Relaxed structures: F-43m AlSb(111)B on P-3m1 MgAl2C2(0001)

4 cells of AlSb(111)B on 7 of MgAl2C2(0001), with [1-10] along [5-4-10]; the film is strained by +2.1% and +2.1% in the plane and −1.1% along its normal. The learned potential PET-MAD placed the film on the substrate, for up to three pairs of terminations. DFT then relaxed up to 6 Å on each side of the interface, with the rest of the substrate held and the rest of the film rigid, and the same atoms of each slab alone.

The interface (84 Al, 56 C, 28 Mg and 28 Sb atoms), relaxed in r2SCAN+rVV10:
196
Lattice="-1.6831 8.7457 0 -6.7324 -5.8304 0 0 0 60.48" pbc="T T F"
Al -6.733 -1.94 7.418
Al -3.367 -1.94 7.418
Al -5.05 0.975 7.418
Al -1.684 0.975 7.418
Al -6.733 3.891 7.418
Al -3.367 3.891 7.418
Al -1.684 6.806 7.418
C -6.733 -3.885 7.849
C -5.05 -0.969 7.849
C -1.683 -0.969 7.849
C -6.733 1.946 7.849
C -3.367 1.946 7.849
C -5.05 4.861 7.849
C -1.683 4.861 7.849
Mg -6.732 -5.827 9.434
Mg -5.048 -2.911 9.434
Mg -6.732 0.004 9.434
Mg -3.365 0.004 9.434
Mg -5.048 2.919 9.434
Mg -1.682 2.919 9.434
Mg -3.365 5.834 9.434
C -6.732 -1.942 10.991
C -3.366 -1.942 10.991
C -5.049 0.973 10.991
C -1.682 0.973 10.991
C -6.732 3.888 10.991
C -3.365 3.888 10.991
C -1.682 6.803 10.991
Al -6.733 -3.886 11.452
Al -5.05 -0.971 11.452
Al -1.684 -0.971 11.452
Al -6.733 1.945 11.452
Al -3.367 1.945 11.452
Al -5.05 4.86 11.452
Al -1.684 4.86 11.452
Al -6.732 -1.943 13.183
Al -3.366 -1.944 13.183
Al -5.049 0.972 13.183
Al -1.683 0.972 13.183
Al -6.732 3.887 13.183
Al -3.366 3.887 13.183
Al -1.683 6.802 13.183
C -6.732 -3.887 13.648
C -5.049 -0.972 13.648
C -1.683 -0.972 13.648
C -6.732 1.944 13.648
C -3.366 1.944 13.648
C -5.049 4.859 13.648
C -1.683 4.859 13.648
Mg -5.049 -2.915 15.201
Mg -6.732 0 15.201
Mg -3.366 0 15.201
Mg 0 0 15.201
Mg -5.049 2.915 15.201
Mg -1.683 2.915 15.201
Mg -3.366 5.831 15.201
C -6.732 -1.943 16.755
C -3.366 -1.944 16.755
C -5.049 0.972 16.755
C -1.683 0.972 16.755
C -6.732 3.887 16.755
C -3.366 3.887 16.755
C -1.683 6.802 16.755
Al -6.732 -3.887 17.219
Al -5.049 -0.972 17.219
Al -1.683 -0.972 17.219
Al -6.732 1.944 17.219
Al -3.366 1.944 17.219
Al -5.049 4.859 17.219
Al -1.683 4.859 17.219
Al -6.732 -1.943 18.944
Al -3.366 -1.944 18.944
Al -5.049 0.972 18.944
Al -1.683 0.972 18.944
Al -6.732 3.887 18.944
Al -3.366 3.887 18.944
Al -1.683 6.802 18.944
C -6.732 -3.887 19.408
C -5.049 -0.972 19.408
C -1.683 -0.972 19.408
C -6.732 1.944 19.408
C -3.366 1.944 19.408
C -5.049 4.859 19.408
C -1.683 4.859 19.408
Mg -5.049 -2.915 20.962
Mg -6.732 0 20.962
Mg -3.366 0 20.962
Mg 0 0 20.962
Mg -5.049 2.915 20.962
Mg -1.683 2.915 20.962
Mg -3.366 5.831 20.962
C -6.732 -1.943 22.515
C -3.366 -1.944 22.515
C -5.049 0.972 22.515
C -1.683 0.972 22.515
C -6.732 3.887 22.515
C -3.366 3.887 22.515
C -1.683 6.802 22.515
Al -6.732 -3.887 22.98
Al -5.049 -0.972 22.98
Al -1.683 -0.972 22.98
Al -6.732 1.944 22.98
Al -3.366 1.944 22.98
Al -5.049 4.859 22.98
Al -1.683 4.859 22.98
Al -3.368 -1.957 24.699
Al -6.732 -1.943 24.679
Al -5.074 0.974 24.733
Al -1.693 0.981 24.699
Al -6.718 3.908 24.733
Al -3.355 3.865 24.733
Al -1.67 6.807 24.699
C -1.683 -0.972 25.115
C -6.728 -3.882 25.17
C -5.055 -0.971 25.17
C -3.381 1.929 25.191
C -6.737 1.964 25.191
C -5.029 4.853 25.191
C -1.68 4.853 25.17
Mg -3.331 -0.058 26.667
Mg -0.066 -0.001 26.668
Mg -3.331 5.889 26.668
Mg -5.11 -2.704 26.789
Mg -6.882 -0.158 26.789
Mg -5.049 2.915 26.781
Mg -1.469 2.865 26.79
C -3.379 -1.831 28.121
C -1.575 0.93 28.124
C -1.771 6.733 28.122
C -6.729 -1.941 28.351
Al -1.681 -0.972 28.668
C -5.046 1.098 28.689
Al -6.946 1.818 28.731
Al -3.149 1.82 28.728
C -6.622 3.823 28.689
C -3.472 3.826 28.689
Al -5.047 5.107 28.729
Al -6.729 -3.902 29.058
Al -5.032 -0.963 29.056
Al -1.693 4.868 29.057
Al -5.047 2.916 29.79
Sb -4.278 -1.403 31.744
Sb -0.742 1.512 31.745
Sb -1.678 5.736 31.746
Sb -5.035 2.915 32.348
Al -1.671 -0.966 32.575
Al -5.065 -3.782 32.821
Al -5.956 0.405 32.822
Al -2.409 3.38 32.822
Sb -1.671 -0.976 35.316
Sb -5.042 -3.87 35.474
Sb -5.896 0.464 35.475
Sb -2.491 3.388 35.474
Al -6.721 -1.951 36.279
Al -3.355 0.964 36.279
Al -7.563 2.422 36.279
Al -4.196 5.337 36.279
Sb -6.722 -1.951 38.954
Sb -3.356 0.964 38.954
Sb -7.563 2.421 38.954
Sb -4.197 5.337 38.954
Al -4.196 -1.465 39.798
Al -0.83 1.45 39.798
Al -5.038 2.908 39.798
Al -1.672 5.823 39.798
Sb -4.197 -1.466 42.474
Sb -0.831 1.45 42.474
Sb -5.039 2.907 42.474
Sb -1.672 5.823 42.474
Al -5.038 -3.895 43.318
Al -1.672 -0.979 43.318
Al -5.88 0.478 43.318
Al -2.513 3.393 43.318
Sb -5.039 -3.895 45.994
Sb -1.672 -0.98 45.994
Sb -5.88 0.478 45.994
Sb -2.514 3.393 45.994
Al -6.721 -1.951 46.838
Al -3.355 0.964 46.838
Al -7.563 2.422 46.838
Al -4.196 5.337 46.838
Sb -6.71 -1.929 49.5
Sb -3.362 0.969 49.5
Sb -7.547 2.418 49.5
Sb -4.191 5.346 49.512
Al -0.823 1.459 50.27
Al -4.188 -1.459 50.411
Al -5.03 2.919 50.409
Al -1.669 5.83 50.411
Sb -0.826 1.452 52.982
Al -4.849 -3.857 53.069
Sb -4.357 -1.267 53.105
Al -1.725 -1.157 53.063
Sb -5.118 2.665 53.1
Al -2.634 3.536 53.063
Sb -1.41 5.87 53.101

The strained slab of F-43m AlSb(111)B alone (28 Al and 28 Sb atoms), relaxed in r2SCAN+rVV10:
56
Lattice="-1.6831 8.7457 0 -6.7324 -5.8304 0 0 0 35.84" pbc="T T F"
Al -7.547 2.457 6.689
Sb -4.188 -1.45 7.518
Sb -0.738 1.373 7.862
Sb -5.152 2.902 7.86
Sb -1.613 5.983 7.863
Al -2.5 3.422 8.364
Al -1.838 -0.991 8.746
Al -5.75 0.365 8.746
Al -4.971 -3.713 8.751
Sb -2.501 3.413 11.152
Sb -5.025 -3.874 11.396
Sb -1.667 -0.966 11.391
Sb -5.865 0.489 11.391
Al -6.711 -1.938 12.173
Al -3.345 0.977 12.173
Al -7.553 2.435 12.173
Al -4.186 5.35 12.173
Sb -6.712 -1.938 14.848
Sb -3.345 0.977 14.848
Sb -7.553 2.434 14.848
Sb -4.187 5.35 14.848
Al -4.186 -1.452 15.692
Al -0.82 1.463 15.692
Al -5.028 2.921 15.692
Al -1.662 5.836 15.692
Sb -4.187 -1.453 18.368
Sb -0.821 1.463 18.368
Sb -5.029 2.92 18.368
Sb -1.662 5.835 18.368
Al -5.028 -3.882 19.212
Al -1.662 -0.966 19.212
Al -5.869 0.491 19.212
Al -2.503 3.406 19.212
Sb -5.029 -3.882 21.888
Sb -1.662 -0.967 21.888
Sb -5.87 0.491 21.888
Sb -2.504 3.406 21.888
Al -6.711 -1.938 22.732
Al -3.345 0.977 22.732
Al -7.553 2.435 22.732
Al -4.186 5.35 22.732
Sb -6.7 -1.916 25.394
Sb -3.352 0.982 25.394
Sb -7.537 2.431 25.395
Sb -4.181 5.359 25.406
Al -0.813 1.472 26.164
Al -4.178 -1.446 26.306
Al -5.02 2.932 26.303
Al -1.659 5.843 26.305
Sb -0.816 1.464 28.876
Al -4.839 -3.845 28.963
Sb -4.347 -1.255 28.999
Al -1.715 -1.144 28.957
Sb -5.108 2.678 28.994
Al -2.624 3.549 28.957
Sb -1.4 5.883 28.996

The interface (84 Al, 56 C, 28 Mg and 28 Sb atoms), relaxed in r2SCAN+rVV10:
196
Lattice="-1.6831 8.7457 0 -6.7324 -5.8304 0 0 0 64" pbc="T T F"
Al -6.733 -1.94 7.694
Al -3.367 -1.94 7.694
Al -5.05 0.975 7.694
Al -1.684 0.975 7.694
Al -6.733 3.891 7.694
Al -3.367 3.891 7.694
Al -1.684 6.806 7.694
C -6.733 -3.885 8.125
C -5.05 -0.969 8.125
C -1.683 -0.969 8.125
C -6.733 1.946 8.125
C -3.367 1.946 8.125
C -5.05 4.861 8.125
C -1.683 4.861 8.125
Mg -6.732 -5.827 9.71
Mg -5.048 -2.911 9.71
Mg -6.732 0.004 9.71
Mg -3.365 0.004 9.71
Mg -5.048 2.919 9.71
Mg -1.682 2.919 9.71
Mg -3.365 5.834 9.71
C -6.732 -1.942 11.267
C -3.366 -1.942 11.267
C -5.049 0.973 11.267
C -1.682 0.973 11.267
C -6.732 3.888 11.267
C -3.365 3.888 11.267
C -1.682 6.803 11.267
Al -6.733 -3.886 11.728
Al -5.05 -0.971 11.728
Al -1.684 -0.971 11.728
Al -6.733 1.945 11.728
Al -3.367 1.945 11.728
Al -5.05 4.86 11.728
Al -1.684 4.86 11.728
Al -6.732 -1.943 13.459
Al -3.366 -1.944 13.459
Al -5.049 0.972 13.459
Al -1.683 0.972 13.459
Al -6.732 3.887 13.459
Al -3.366 3.887 13.459
Al -1.683 6.802 13.459
C -6.732 -3.887 13.924
C -5.049 -0.972 13.924
C -1.683 -0.972 13.924
C -6.732 1.944 13.924
C -3.366 1.944 13.924
C -5.049 4.859 13.924
C -1.683 4.859 13.924
Mg -5.049 -2.915 15.477
Mg -6.732 0 15.477
Mg -3.366 0 15.477
Mg 0 0 15.477
Mg -5.049 2.915 15.477
Mg -1.683 2.915 15.477
Mg -3.366 5.831 15.477
C -6.732 -1.943 17.031
C -3.366 -1.944 17.031
C -5.049 0.972 17.031
C -1.683 0.972 17.031
C -6.732 3.887 17.031
C -3.366 3.887 17.031
C -1.683 6.802 17.031
Al -6.732 -3.887 17.495
Al -5.049 -0.972 17.495
Al -1.683 -0.972 17.495
Al -6.732 1.944 17.495
Al -3.366 1.944 17.495
Al -5.049 4.859 17.495
Al -1.683 4.859 17.495
Al -6.732 -1.943 19.22
Al -3.366 -1.944 19.22
Al -5.049 0.972 19.22
Al -1.683 0.972 19.22
Al -6.732 3.887 19.22
Al -3.366 3.887 19.22
Al -1.683 6.802 19.22
C -6.732 -3.887 19.684
C -5.049 -0.972 19.684
C -1.683 -0.972 19.684
C -6.732 1.944 19.684
C -3.366 1.944 19.684
C -5.049 4.859 19.684
C -1.683 4.859 19.684
Mg -5.049 -2.915 21.238
Mg -6.732 0 21.238
Mg -3.366 0 21.238
Mg 0 0 21.238
Mg -5.049 2.915 21.238
Mg -1.683 2.915 21.238
Mg -3.366 5.831 21.238
C -6.732 -1.943 22.791
C -3.366 -1.944 22.791
C -5.049 0.972 22.791
C -1.683 0.972 22.791
C -6.732 3.887 22.791
C -3.366 3.887 22.791
C -1.683 6.802 22.791
Al -6.732 -3.887 23.256
Al -5.049 -0.972 23.256
Al -1.683 -0.972 23.256
Al -6.732 1.944 23.256
Al -3.366 1.944 23.256
Al -5.049 4.859 23.256
Al -1.683 4.859 23.256
Al -6.735 -1.951 25.008
Al -3.367 -1.945 25.014
Al -5.056 0.966 24.999
Al -1.688 0.976 25.007
Al -6.727 3.884 24.998
Al -3.361 3.888 25.007
Al -1.685 6.808 24.999
C -6.73 -3.894 25.433
C -5.053 -0.975 25.434
C -1.684 -0.968 25.434
C -6.734 1.943 25.42
C -3.374 1.943 25.432
C -5.046 4.857 25.434
C -1.681 4.864 25.433
Mg -6.746 -0.028 27.025
Mg -0.02 0.021 27.025
Mg -5.024 2.92 27.025
Mg -5.091 -2.948 27.054
Mg -3.373 0.048 27.052
Mg -1.684 2.912 27.112
Mg -3.322 5.809 27.055
C -6.731 -1.975 28.539
C -5.068 0.956 28.518
C -1.716 0.982 28.536
C -6.715 3.883 28.523
C -3.348 3.904 28.538
C -1.691 6.82 28.522
C -3.369 -1.944 28.654
Al -5.074 -0.977 29.025
Al -1.689 -0.946 29.028
Al -6.739 1.948 28.974
Al -5.04 4.852 29.028
Al -6.739 -3.917 29.125
Al -3.403 1.963 29.124
Al -1.663 4.878 29.126
Sb -6.707 -4.896 31.837
Sb -7.645 -0.435 31.846
Sb -4.294 2.358 31.831
Al -6.772 1.927 32.845
Al -6.874 -2.606 33.178
Al -2.237 1.349 33.177
Al -2.814 4.103 33.183
Sb -6.782 1.914 35.54
Sb -5.937 -2.442 35.656
Sb -2.566 0.444 35.651
Sb -3.438 4.83 35.657
Al -5.108 -0.001 36.449
Al -5.963 4.324 36.449
Al -2.549 7.256 36.449
Al -1.737 2.889 36.485
Sb -5.094 -0.014 39.14
Sb -1.728 2.902 39.14
Sb -5.936 4.359 39.14
Sb -2.57 7.275 39.14
Al -6.777 -4.872 39.984
Al -3.411 -1.956 39.984
Al -7.619 -0.499 39.984
Al -4.253 2.417 39.984
Sb -6.777 -4.872 42.66
Sb -3.411 -1.957 42.66
Sb -7.619 -0.499 42.66
Sb -4.253 2.416 42.66
Al -5.936 -2.442 43.504
Al -2.57 0.473 43.504
Al -6.777 1.931 43.504
Al -3.411 4.846 43.504
Sb -5.936 -2.443 46.179
Sb -2.57 0.472 46.179
Sb -6.777 1.93 46.179
Sb -3.411 4.845 46.179
Al -5.094 -0.013 47.024
Al -1.728 2.902 47.024
Al -5.936 4.36 47.024
Al -2.569 7.275 47.024
Sb -5.094 -0.014 49.699
Sb -1.728 2.902 49.699
Sb -5.936 4.359 49.699
Sb -2.57 7.275 49.699
Al -4.246 2.412 50.293
Al -6.778 -4.88 50.53
Al -3.402 -1.956 50.53
Al -7.64 -0.478 50.721
Sb -4.173 2.326 52.881
Sb -6.654 -4.89 53.254
Sb -3.403 -2.09 53.251
Al -2.502 0.392 53.346
Al -6.039 -2.315 53.575
Sb -7.768 -0.323 53.581
Al -6.397 2.183 54.343
Al -3.691 4.5 54.336
Sb -5.247 3.584 56.316

The strained slab of F-43m AlSb(111)B alone (28 Al and 28 Sb atoms), relaxed in r2SCAN+rVV10:
56
Lattice="-1.6831 8.7457 0 -6.7324 -5.8304 0 0 0 38.4" pbc="T T F"
Sb -6.755 -4.963 6.984
Sb -7.617 -0.447 6.982
Sb -4.356 2.369 6.982
Al -6.801 1.907 8.135
Al -6.667 -2.607 8.164
Al -2.359 1.129 8.167
Al -2.967 4.273 8.164
Sb -5.924 -2.465 10.73
Sb -2.603 0.411 10.731
Sb -3.454 4.842 10.731
Sb -6.799 1.902 10.786
Al -5.127 -0.028 11.586
Al -1.749 2.873 11.568
Al -5.961 4.316 11.585
Al -2.573 7.25 11.586
Sb -5.109 -0.045 14.261
Sb -1.743 2.87 14.261
Sb -5.95 4.328 14.261
Sb -2.584 7.243 14.261
Al -6.792 -4.903 15.105
Al -3.426 -1.988 15.105
Al -7.633 -0.53 15.105
Al -4.267 2.385 15.105
Sb -6.792 -4.904 17.781
Sb -3.426 -1.989 17.781
Sb -7.633 -0.531 17.781
Sb -4.267 2.384 17.781
Al -5.95 -2.474 18.625
Al -2.584 0.442 18.625
Al -6.792 1.899 18.625
Al -3.426 4.814 18.625
Sb -5.95 -2.474 21.301
Sb -2.584 0.441 21.301
Sb -6.792 1.899 21.301
Sb -3.426 4.814 21.301
Al -5.109 -0.044 22.145
Al -1.743 2.871 22.145
Al -5.95 4.329 22.145
Al -2.584 7.244 22.145
Sb -5.109 -0.045 24.82
Sb -1.743 2.87 24.82
Sb -5.95 4.328 24.82
Sb -2.584 7.243 24.82
Al -4.261 2.38 25.414
Al -6.793 -4.911 25.651
Al -3.416 -1.987 25.651
Al -7.655 -0.51 25.843
Sb -4.187 2.294 28.002
Sb -6.669 -4.922 28.375
Sb -3.418 -2.121 28.372
Al -2.516 0.361 28.467
Al -6.053 -2.347 28.696
Sb -7.783 -0.354 28.702
Al -6.411 2.151 29.464
Al -3.706 4.468 29.457
Sb -5.262 3.552 31.437
